Relaxed crystal structures

SrCa3O4 (Cmmm), relaxed in r2SCAN:
{"group": "Cmmm", "cell": {"a": 9.779, "b": 6.92, "c": 3.455}, "sites": [["Sr", "2a", 0, 0, 0], ["Ca", "2b", 0.5, 0, 0], ["Ca", "4f", 0.25, 0.25, 0.5], ["O", "4g", 0.2549, 0, 0], ["O", "4j", 0, 0.2604, 0.5]]}

Li2CaSiO4 (I-42m), relaxed in r2SCAN:
{"group": "I-42m", "cell": {"a": 5.031, "c": 6.464}, "sites": [["Li", "4d", 0, 0.5, 0.25], ["Ca", "2a", 0, 0, 0], ["Si", "2b", 0, 0, 0.5], ["O", "8i", 0.1906, 0.1906, 0.3574]]}

SrCa4O5 (C2/m), relaxed in r2SCAN:
{"group": "C2/m", "cell": {"a": 11.422, "b": 3.438, "c": 8.447, "beta": 119.49}, "sites": [["Sr", "2a", 0, 0, 0], ["Ca", "4i", 0.1979, 0, 0.7962], ["Ca", "4i", 0.3989, 0, 0.5952], ["O", "2c", 0, 0, 0.5], ["O", "4i", 0.2039, 0, 0.3083], ["O", "4i", 0.395, 0, 0.1074]]}

SrCa4O5 (I4/m), relaxed in r2SCAN:
{"group": "I4/m", "cell": {"a": 7.694, "c": 4.884}, "sites": [["Sr", "2a", 0, 0, 0], ["Ca", "8h", 0.1978, 0.4, 0], ["O", "2b", 0, 0, 0.5], ["O", "8h", 0.3095, 0.1054, 0]]}

Ca4ZnO5 (I4), relaxed in r2SCAN:
{"group": "I4", "cell": {"a": 7.381, "c": 4.771}, "sites": [["Ca", "8c", 0.101, 0.2965, 0], ["Zn", "2a", 0, 0, 0.467], ["O", "2a", 0, 0, 0.0342], ["O", "8c", 0.0943, 0.2892, 0.5035]]}
